Relaxed structures: In0.6875Al0.3125As/InAs on In0.6875Al0.3125As(001)

Each layer is strained to the substrate's lattice, and an alloy is one quasirandom cell.

A superlattice of the two layers (Al6As48In42), relaxed in r2SCAN:
96
Lattice="8.4216 0 0 0 8.4216 0 0 0 36.542" pbc="T T T"
In 0.005 0.005 0.73
Al 4.207 0.006 0.69
In 0.006 4.207 0.668
In 4.206 4.207 0.657
As 6.195 0.015 2.146
As 2.228 0.005 2.164
As 2.11 4.208 2.205
As 6.313 4.196 2.185
In 2.148 2.105 3.749
In 6.274 2.106 3.744
In 2.151 6.318 3.736
In 6.277 6.317 3.689
As 8.419 2.099 5.243
As 8.403 6.327 5.196
As 4.238 6.212 5.321
As 4.214 2.209 5.367
Al 4.231 4.232 6.779
In 8.395 4.233 6.772
In 4.235 8.403 6.766
In 8.392 8.404 6.766
As 2.213 4.315 8.19
As 6.202 4.213 8.285
As 2.104 8.321 8.259
As 6.313 0.002 8.354
In 2.145 2.117 9.645
Al 2.141 6.31 9.641
Al 6.282 6.312 9.645
Al 6.279 2.112 9.65
As 0.001 6.29 10.905
As 8.321 2.129 11.001
As 4.212 6.409 11.033
As 4.316 2.013 11.129
In 4.231 4.235 12.538
In 8.4 4.237 12.533
Al 4.231 8.399 12.521
In 8.402 8.395 12.483
As 2.198 8.417 13.923
As 2.103 4.212 14.047
As 6.223 8.394 13.969
As 6.318 4.23 14.096
In 2.123 2.07 15.542
In 2.124 6.348 15.548
In 6.299 2.068 15.556
In 6.299 6.348 15.604
As 0.004 2.077 17.084
As 4.206 2.095 17.123
As 0.016 6.342 17.103
As 4.196 6.323 17.143
In 0.005 4.204 18.622
In 0.005 0.004 18.678
In 4.205 0.004 18.689
In 4.205 4.204 18.672
As 2.102 0.003 20.236
As 6.319 0.001 20.224
As 2.091 4.206 20.21
As 6.329 4.208 20.199
In 2.102 2.111 21.778
In 6.32 2.111 21.767
In 2.101 6.309 21.77
In 6.32 6.31 21.764
As 4.214 2.107 23.32
As 8.419 2.106 23.327
As 4.212 6.313 23.317
As 8.42 6.315 23.323
In 4.212 4.211 24.872
In 8.421 4.211 24.874
In 4.212 8.421 24.873
In 8.421 8.42 24.876
As 2.105 0 26.429
As 6.317 0 26.431
As 2.105 4.211 26.42
As 6.317 4.211 26.423
In 2.102 2.111 27.978
In 6.32 2.111 27.979
In 2.102 6.311 27.977
In 6.32 6.311 27.978
As 0 2.122 29.539
As 4.211 2.113 29.522
As 0 6.3 29.538
As 4.211 6.308 29.521
In -0.001 -0.001 31.064
In 4.212 -0.001 31.056
In -0.001 4.212 31.123
In 4.211 4.212 31.084
As 6.313 -0.001 32.605
As 2.109 8.42 32.601
As 2.126 4.213 32.662
As 6.296 4.212 32.666
In 2.129 2.078 34.179
In 6.293 2.078 34.186
In 2.129 6.344 34.187
In 6.293 6.344 34.19
As 0.004 2.088 35.692
As 0.002 6.334 35.702
As 4.207 1.993 35.777
As 4.209 6.429 35.787
